Relaxed crystal structures

Ni3GaP3 (P63/mmc), relaxed in r2SCAN+rVV10:
{"group": "P6_3/mmc", "cell": {"a": 7.16, "c": 4.182}, "sites": [["Ni", "6h", 0.1394, 0.2788, 0.25], ["Ga", "2c", "1/3", "2/3", 0.25], ["P", "6h", 0.7944, 0.5888, 0.25]]}

Ni3GaP3 (Imm2), relaxed in r2SCAN+rVV10:
{"group": "Imm2", "cell": {"a": 3.685, "b": 3.617, "c": 15.945}, "sites": [["Ga", "2b", 0, 0.5, 0], ["P", "2a", 0, 0, 0.0994], ["Ni", "2b", 0, 0.5, 0.1811], ["Ni", "2b", 0, 0.5, 0.6779], ["P", "2a", 0, 0, 0.7614], ["Ni", "2b", 0, 0.5, 0.3372], ["P", "2a", 0, 0, 0.4137]]}

Ni3P2 (P-3m1), no spin, relaxed in r2SCAN+rVV10:
{"group": "P-3m1", "cell": {"a": 3.663, "c": 5.163}, "sites": [["Ni", "1a", 0, 0, 0], ["Ni", "2d", "1/3", "2/3", 0.6663], ["P", "2d", "1/3", "2/3", 0.2349]]}

Ni3P2 (Cmcm), no spin, relaxed in r2SCAN+rVV10:
{"group": "Cmcm", "cell": {"a": 3.625, "b": 17.332, "c": 3.911}, "sites": [["P", "4c", 0, 0.0385, 0.25], ["P", "4c", 0, 0.3234, 0.25], ["Ni", "4c", 0, 0.9014, 0.25], ["Ni", "4c", 0, 0.6092, 0.25], ["Ni", "4c", 0, 0.7517, 0.25]]}

Ni3P2 (I4/mmm), no spin, relaxed in r2SCAN+rVV10:
{"group": "I4/mmm", "cell": {"a": 3.683, "c": 19.287}, "sites": [["Ni", "4d", 0, 0.5, 0.25], ["Ni", "8g", 0, 0.5, 0.1168], ["P", "4e", 0, 0, 0.0552], ["P", "4e", 0, 0, 0.3166]]}

NiP (I4/mmm), no spin, relaxed in r2SCAN+rVV10:
{"group": "I4/mmm", "cell": {"a": 3.607, "c": 9.286}, "sites": [["Ni", "4d", 0, 0.5, 0.25], ["P", "4e", 0, 0, 0.1144]]}

Ni3GaP3 (Imm2), relaxed in r2SCAN+rVV10:
{"group": "Imm2", "cell": {"a": 3.722, "b": 3.721, "c": 151.759}, "sites": [["Ga", "2b", 0, 0.5, 0.01], ["Ga", "2b", 0, 0.5, 0.5283], ["Ga", "2b", 0, 0.5, 0.0467], ["Ga", "2b", 0, 0.5, 0.5651], ["Ga", "2b", 0, 0.5, 0.0835], ["Ga", "2b", 0, 0.5, 0.6019], ["Ga", "2b", 0, 0.5, 0.1203], ["Ga", "2b", 0, 0.5, 0.6387], ["Ga", "2b", 0, 0.5, 0.1571], ["Ga", "2b", 0, 0.5, 0.6753], ["P", "2a", 0, 0, 0.0002], ["P", "2a", 0, 0, 0.5191], ["P", "2a", 0, 0, 0.0375], ["P", "2a", 0, 0, 0.5559], ["P", "2a", 0, 0, 0.0743], ["P", "2a", 0, 0, 0.5927], ["P", "2a", 0, 0, 0.1111], ["P", "2a", 0, 0, 0.6295], ["P", "2a", 0, 0, 0.1479], ["P", "2a", 0, 0, 0.6663], ["P", "2a", 0, 0, 0.1851], ["P", "2a", 0, 0, 0.7017], ["P", "2a", 0, 0, 0.2179], ["P", "2a", 0, 0, 0.232], ["P", "2a", 0, 0, 0.748], ["P", "2a", 0, 0, 0.2648], ["P", "2a", 0, 0, 0.7809], ["P", "2a", 0, 0, 0.7949], ["P", "2a", 0, 0, 0.311], ["P", "2a", 0, 0, 0.8278], ["P", "2a", 0, 0, 0.3439], ["P", "2a", 0, 0, 0.358], ["P", "2a", 0, 0, 0.874], ["P", "2a", 0, 0, 0.3909], ["P", "2a", 0, 0, 0.9069], ["P", "2a", 0, 0, 0.921], ["P", "2a", 0, 0, 0.4372], ["P", "2a", 0, 0, 0.9533], ["P", "2a", 0, 0, 0.9674], ["P", "2a", 0, 0, 0.4836], ["Ni", "2b", 0, 0.5, 0.1932], ["Ni", "2b", 0, 0.5, 0.6933], ["Ni", "2b", 0, 0.5, 0.2103], ["Ni", "2b", 0, 0.5, 0.7103], ["Ni", "2b", 0, 0.5, 0.2397], ["Ni", "2b", 0, 0.5, 0.7396], ["Ni", "2b", 0, 0.5, 0.2564], ["Ni", "2b", 0, 0.5, 0.7564], ["Ni", "2b", 0, 0.5, 0.2732], ["Ni", "2b", 0, 0.5, 0.7732], ["Ni", "2b", 0, 0.5, 0.3026], ["Ni", "2b", 0, 0.5, 0.8026], ["Ni", "2b", 0, 0.5, 0.3194], ["Ni", "2b", 0, 0.5, 0.8194], ["Ni", "2b", 0, 0.5, 0.3362], ["Ni", "2b", 0, 0.5, 0.8362], ["Ni", "2b", 0, 0.5, 0.3657], ["Ni", "2b", 0, 0.5, 0.8657], ["Ni", "2b", 0, 0.5, 0.3824], ["Ni", "2b", 0, 0.5, 0.8824], ["Ni", "2b", 0, 0.5, 0.3992], ["Ni", "2b", 0, 0.5, 0.8992], ["Ni", "2b", 0, 0.5, 0.4287], ["Ni", "2b", 0, 0.5, 0.9287], ["Ni", "2b", 0, 0.5, 0.4456], ["Ni", "2b", 0, 0.5, 0.9456], ["Ni", "2b", 0, 0.5, 0.475], ["Ni", "2b", 0, 0.5, 0.9751], ["Ni", "2b", 0, 0.5, 0.4921], ["Ni", "2b", 0, 0.5, 0.992]]}

Ni3GaP3 (I4/mmm), relaxed in r2SCAN+rVV10:
{"group": "I4/mmm", "cell": {"a": 3.83, "c": 26.767}, "sites": [["P", "4e", 0, 0, 0.0396], ["P", "4e", 0, 0, 0.3754], ["P", "4e", 0, 0, 0.2923], ["Ga", "4e", 0, 0, 0.1616], ["Ni", "8g", 0, 0.5, 0.0836], ["Ni", "4d", 0, 0.5, 0.25]]}

Ni3GaP3 (Amm2), relaxed in r2SCAN+rVV10:
{"group": "Amm2", "cell": {"a": 3.645, "b": 3.712, "c": 29.965}, "sites": [["Ni", "2a", 0, 0, 0], ["Ni", "2a", 0, 0, 0.0839], ["Ni", "2a", 0, 0, 0.1708], ["Ni", "2b", 0.5, 0, 0.4922], ["Ni", "2b", 0.5, 0, 0.5813], ["Ni", "2b", 0.5, 0, 0.6668], ["Ga", "2a", 0, 0, 0.3562], ["Ga", "2b", 0.5, 0, 0.7623], ["P", "2a", 0, 0, 0.5393], ["P", "2a", 0, 0, 0.7118], ["P", "2a", 0, 0, 0.9034], ["P", "2b", 0.5, 0, 0.1261], ["P", "2b", 0.5, 0, 0.3089], ["P", "2b", 0.5, 0, 0.9526]]}

Ni3GaP3 (Pmm2), relaxed in r2SCAN+rVV10:
{"group": "Pmm2", "cell": {"a": 3.719, "b": 3.717, "c": 83.637}, "sites": [["Ga", "1b", 0, 0.5, 0.0178], ["Ga", "1b", 0, 0.5, 0.0844], ["Ga", "1b", 0, 0.5, 0.1512], ["Ga", "1b", 0, 0.5, 0.2181], ["Ga", "1b", 0, 0.5, 0.2849], ["Ga", "1b", 0, 0.5, 0.3518], ["Ga", "1c", 0.5, 0, 0.051], ["Ga", "1c", 0.5, 0, 0.1178], ["Ga", "1c", 0.5, 0, 0.1847], ["Ga", "1c", 0.5, 0, 0.2515], ["Ga", "1c", 0.5, 0, 0.3183], ["P", "1a", 0, 0, 0], ["P", "1a", 0, 0, 0.0676], ["P", "1a", 0, 0, 0.1345], ["P", "1a", 0, 0, 0.2013], ["P", "1a", 0, 0, 0.2681], ["P", "1a", 0, 0, 0.335], ["P", "1a", 0, 0, 0.3969], ["P", "1a", 0, 0, 0.4571], ["P", "1a", 0, 0, 0.4826], ["P", "1a", 0, 0, 0.5424], ["P", "1a", 0, 0, 0.6263], ["P", "1a", 0, 0, 0.686], ["P", "1a", 0, 0, 0.7115], ["P", "1a", 0, 0, 0.7713], ["P", "1a", 0, 0, 0.8552], ["P", "1a", 0, 0, 0.9149], ["P", "1a", 0, 0, 0.9404], ["P", "1d", 0.5, 0.5, 0.0342], ["P", "1d", 0.5, 0.5, 0.1011], ["P", "1d", 0.5, 0.5, 0.1679], ["P", "1d", 0.5, 0.5, 0.2347], ["P", "1d", 0.5, 0.5, 0.3016], ["P", "1d", 0.5, 0.5, 0.3686], ["P", "1d", 0.5, 0.5, 0.4276], ["P", "1d", 0.5, 0.5, 0.5119], ["P", "1d", 0.5, 0.5, 0.5716], ["P", "1d", 0.5, 0.5, 0.5971], ["P", "1d", 0.5, 0.5, 0.6568], ["P", "1d", 0.5, 0.5, 0.7408], ["P", "1d", 0.5, 0.5, 0.8005], ["P", "1d", 0.5, 0.5, 0.826], ["P", "1d", 0.5, 0.5, 0.8857], ["P", "1d", 0.5, 0.5, 0.9699], ["Ni", "1c", 0.5, 0, 0.3829], ["Ni", "1b", 0, 0.5, 0.4122], ["Ni", "1c", 0.5, 0, 0.4127], ["Ni", "1b", 0, 0.5, 0.4432], ["Ni", "1c", 0.5, 0, 0.4431], ["Ni", "1b", 0, 0.5, 0.4966], ["Ni", "1c", 0.5, 0, 0.4966], ["Ni", "1b", 0, 0.5, 0.5271], ["Ni", "1c", 0.5, 0, 0.5271], ["Ni", "1b", 0, 0.5, 0.5576], ["Ni", "1c", 0.5, 0, 0.5576], ["Ni", "1b", 0, 0.5, 0.611], ["Ni", "1c", 0.5, 0, 0.6111], ["Ni", "1b", 0, 0.5, 0.6416], ["Ni", "1c", 0.5, 0, 0.6415], ["Ni", "1b", 0, 0.5, 0.672], ["Ni", "1c", 0.5, 0, 0.6721], ["Ni", "1b", 0, 0.5, 0.7255], ["Ni", "1c", 0.5, 0, 0.7255], ["Ni", "1b", 0, 0.5, 0.756], ["Ni", "1c", 0.5, 0, 0.756], ["Ni", "1b", 0, 0.5, 0.7865], ["Ni", "1c", 0.5, 0, 0.7865], ["Ni", "1b", 0, 0.5, 0.84], ["Ni", "1c", 0.5, 0, 0.84], ["Ni", "1b", 0, 0.5, 0.8705], ["Ni", "1c", 0.5, 0, 0.8704], ["Ni", "1b", 0, 0.5, 0.9009], ["Ni", "1c", 0.5, 0, 0.9009], ["Ni", "1b", 0, 0.5, 0.9543], ["Ni", "1c", 0.5, 0, 0.9543], ["Ni", "1b", 0, 0.5, 0.9851], ["Ni", "1c", 0.5, 0, 0.9853]]}

Ni3GaP3 (Cm), relaxed in r2SCAN+rVV10:
{"group": "Cm", "cell": {"a": 10.857, "b": 3.327, "c": 5.18, "beta": 103.79}, "sites": [["Ni", "2a", 0, 0, 0], ["Ni", "2a", 0.2269, 0, 0.2794], ["Ni", "2a", 0.7527, 0, 0.6577], ["Ga", "2a", 0.4327, 0, 0.6277], ["P", "2a", 0.5691, 0, 0.3118], ["P", "2a", 0.1689, 0, 0.8384], ["P", "2a", 0.8178, 0, 0.1026]]}

Ni4P3 (P4/mmm), no spin, relaxed in r2SCAN+rVV10:
{"group": "P4/mmm", "cell": {"a": 3.666, "c": 7.13}, "sites": [["P", "2g", 0, 0, 0.1494], ["Ni", "4i", 0, 0.5, 0.3174], ["P", "1d", 0.5, 0.5, 0.5]]}

Ni3GaP3 (Pmn21), relaxed in r2SCAN+rVV10:
{"group": "Pmn2_1", "cell": {"a": 3.427, "b": 28.404, "c": 5.597}, "sites": [["Ni", "2a", 0, 0.038, 0], ["Ni", "2a", 0, 0.1876, 0.0024], ["Ni", "2a", 0, 0.2788, 0.0837], ["Ni", "2a", 0, 0.3656, 0.9854], ["Ni", "2a", 0, 0.4549, 0.9637], ["Ni", "2a", 0, 0.5393, 0.0581], ["Ni", "2a", 0, 0.6375, 0.0324], ["Ni", "2a", 0, 0.7304, 0.9292], ["Ni", "2a", 0, 0.8856, 0.9987], ["Ga", "2a", 0, 0.3079, 0.6688], ["Ga", "2a", 0, 0.4122, 0.3559], ["Ga", "2a", 0, 0.7602, 0.3355], ["P", "2a", 0, 0.008, 0.6218], ["P", "2a", 0, 0.0684, 0.3768], ["P", "2a", 0, 0.1622, 0.6215], ["P", "2a", 0, 0.222, 0.3611], ["P", "2a", 0, 0.5123, 0.681], ["P", "2a", 0, 0.5924, 0.3432], ["P", "2a", 0, 0.6702, 0.6781], ["P", "2a", 0, 0.8554, 0.6246], ["P", "2a", 0, 0.9155, 0.378]]}
